Relaxed structures from a DFT study of the etch step (*Si)GeBr3 + Br(g) → *Si• + GeBr4(g) (Br• breaking the last Ge-Si back bond, from the Ge side) on Si(111), with one H on each top Si atom

They can include metastable forms and reference structures, such as a clean host or a free molecule. Learned potentials proposed many of the starting structures, and made any amorphous part.

A slab (Br4GeH17Si54), relaxed in r2SCAN+rVV10 with the first 27 atoms held:
76
Lattice="11.531 0 0 -5.7655 9.9861 0 0 0 27.5" pbc="T T F"
H 1.922 1.11 6
H 5.765 1.11 6
H 9.609 1.11 6
H 0 4.438 6
H 3.844 4.438 6
H 7.687 4.438 6
H -1.922 7.767 6
H 1.922 7.767 6
H 5.766 7.767 6
Si 1.922 1.11 7.496
Si 5.765 1.11 7.496
Si 9.609 1.11 7.496
Si 0 4.438 7.496
Si 3.844 4.438 7.496
Si 7.687 4.438 7.496
Si -1.922 7.767 7.496
Si 1.922 7.767 7.496
Si 5.766 7.767 7.496
Si 0 0 8.28
Si 3.844 0 8.28
Si 7.687 0 8.28
Si -1.922 3.329 8.28
Si 1.922 3.329 8.28
Si 5.766 3.329 8.28
Si -3.844 6.657 8.28
Si 0 6.657 8.28
Si 3.844 6.657 8.28
Si 3.848 -0.001 10.622
Si 7.697 0.007 10.644
Si 1.936 3.331 10.608
Si 5.787 3.321 10.649
Si 9.602 3.325 10.625
Si -0.001 6.659 10.622
Si 3.844 6.675 10.649
Si 7.677 6.652 10.622
Si 5.762 9.979 10.621
Si 0.002 2.218 11.371
Si 3.84 2.224 11.409
Si 1.918 5.539 11.405
Si 5.755 5.545 11.44
Si -1.929 5.551 11.39
Si -3.843 8.874 11.392
Si 0.003 8.878 11.404
Si 7.707 2.209 11.492
Si 3.845 8.901 11.486
Si -0.041 2.186 13.685
Si 1.88 5.522 13.749
Si -1.941 5.558 13.723
Si -3.837 8.863 13.727
Si 0 8.877 13.742
Si 3.808 2.192 13.754
Si 5.76 5.554 13.805
Si 7.687 2.223 13.878
Si 3.86 8.904 13.871
Si 1.857 1.089 14.491
Si 5.714 1.094 14.545
Si -0.07 4.391 14.49
Si 3.81 4.421 14.505
Si 1.884 7.739 14.543
Si -1.919 7.768 14.51
Si 7.693 4.466 14.565
Si 5.791 7.779 14.566
Si 9.401 1.031 14.987
H 10.363 1.714 15.902
H 1.844 1.046 15.98
H 5.554 1.03 16.017
H -0.109 4.404 15.979
H 7.775 4.555 16.049
H 1.747 7.599 16.011
H -1.928 7.762 16.003
H 5.906 7.802 16.05
Br 8.28 0.264 16.908
Ge 3.815 4.425 16.925
Br 5.661 3.357 17.82
Br 3.83 6.556 17.819
Br 1.98 3.376 17.868

A slab (Br4GeH17Si54, net moment 1 μB), relaxed in r2SCAN+rVV10 with the first 27 atoms held:
76
Lattice="11.531 0 0 -5.7655 9.9861 0 0 0 27.5" pbc="T T F"
H 1.922 1.11 6
H 5.765 1.11 6
H 9.609 1.11 6
H 0 4.438 6
H 3.844 4.438 6
H 7.687 4.438 6
H -1.922 7.767 6
H 1.922 7.767 6
H 5.766 7.767 6
Si 1.922 1.11 7.496
Si 5.765 1.11 7.496
Si 9.609 1.11 7.496
Si 0 4.438 7.496
Si 3.844 4.438 7.496
Si 7.687 4.438 7.496
Si -1.922 7.767 7.496
Si 1.922 7.767 7.496
Si 5.766 7.767 7.496
Si 0 0 8.28
Si 3.844 0 8.28
Si 7.687 0 8.28
Si -1.922 3.329 8.28
Si 1.922 3.329 8.28
Si 5.766 3.329 8.28
Si -3.844 6.657 8.28
Si 0 6.657 8.28
Si 3.844 6.657 8.28
Si 3.844 0.006 10.622
Si 7.692 0.002 10.629
Si 11.527 0.002 10.629
Si 1.921 3.328 10.637
Si 5.767 3.328 10.637
Si 9.61 3.324 10.629
Si 0.005 6.655 10.624
Si 3.844 6.659 10.637
Si 7.683 6.654 10.623
Si 0 2.218 11.429
Si 3.844 2.222 11.431
Si 7.689 2.218 11.426
Si -1.922 5.549 11.389
Si 1.925 5.546 11.433
Si 5.763 5.546 11.431
Si -3.841 8.875 11.386
Si -0.001 8.876 11.388
Si 3.845 8.877 11.429
Si -1.92 5.557 13.724
Si -3.835 8.871 13.72
Si -0.007 8.871 13.724
Si 0.001 2.218 13.785
Si 3.844 2.192 13.797
Si 7.691 2.217 13.78
Si 1.899 5.561 13.8
Si 5.789 5.561 13.798
Si 3.845 8.877 13.785
Si 1.912 1.079 14.533
Si 5.779 1.082 14.529
Si 9.611 1.109 14.547
Si -0.029 4.442 14.535
Si 3.846 4.437 14.499
Si 7.718 4.441 14.529
Si -1.921 7.767 14.504
Si 1.904 7.791 14.535
Si 5.787 7.79 14.533
H 1.915 0.989 16.019
H 5.779 1.003 16.018
H 9.608 1.111 16.042
H -0.103 4.486 16.022
H 7.787 4.48 16.017
H -1.922 7.768 15.998
H 1.827 7.833 16.021
H 5.867 7.833 16.019
Ge 3.815 4.455 16.917
Br 5.699 3.37 17.827
Br 2.021 3.365 17.86
Br 3.857 6.555 17.857
Br 5.02 3.769 20.634
